Computed properties of HfTlAlAs2 (P-4m2)

HfTlAlAs2 was built from TiTlAlAs2 (P-4m2; itself a randomly generated crystal) by replacing Ti by Hf.

Method
We optimised the atoms and lattice with plane-wave PBEsol in Quantum ESPRESSO, keeping the symmetry. For comparison we relaxed it with the machine-learned potential PET-OMat-S and PBE (GPAW).

Computing times, on virtual CPUs of a shared server
Method | k-points | One run
PBEsol (Quantum ESPRESSO) | 9×9×5 | not given
PBE (GPAW) | 9×9×5 | 99 s on 2 CPUs
rSCAN (GPAW) | 9×9×5 | 2.2 min on 4 CPUs
PET-OMat-S | n/a | under 1 s on 1 CPU
One run is the wall time to compute the 5-atom cell from scratch, at fixed geometry with those k-points, plus any analysis of its bands, orbitals and charges, which differs between methods.

A machine-learned potential finds that this structure, once disturbed, distorts and gains at least 75 meV per atom. The density of states is a broadened average over interpolated bands, and can be 20% or more from the value at the Fermi level itself.

Properties
Formation energy (eV/atom): PBEsol gives −0.158, PET-OMat-S gives −0.194, PBE gives −0.194
Volume per atom (Å³): PBEsol gives 26.05, PET-OMat-S gives 27.72, PBE gives 27.88
Density of states at E_F (states/eV per atom): PBEsol gives 0.68, PBE gives 0.72

It has no band gap in PBEsol.

Stability
At 0 K, PET-OMat-S finds almost no stiffness against one strain.

Structure
Tetragonal, P-4m2 (No. 115), with a = 4.056 Å, c = 7.915 Å
Al 1a (0, 0, 0)
Hf 1b (1/2, 1/2, 0)
As 2g (1/2, 0, 0.215)
Tl 1d (0, 0, 1/2)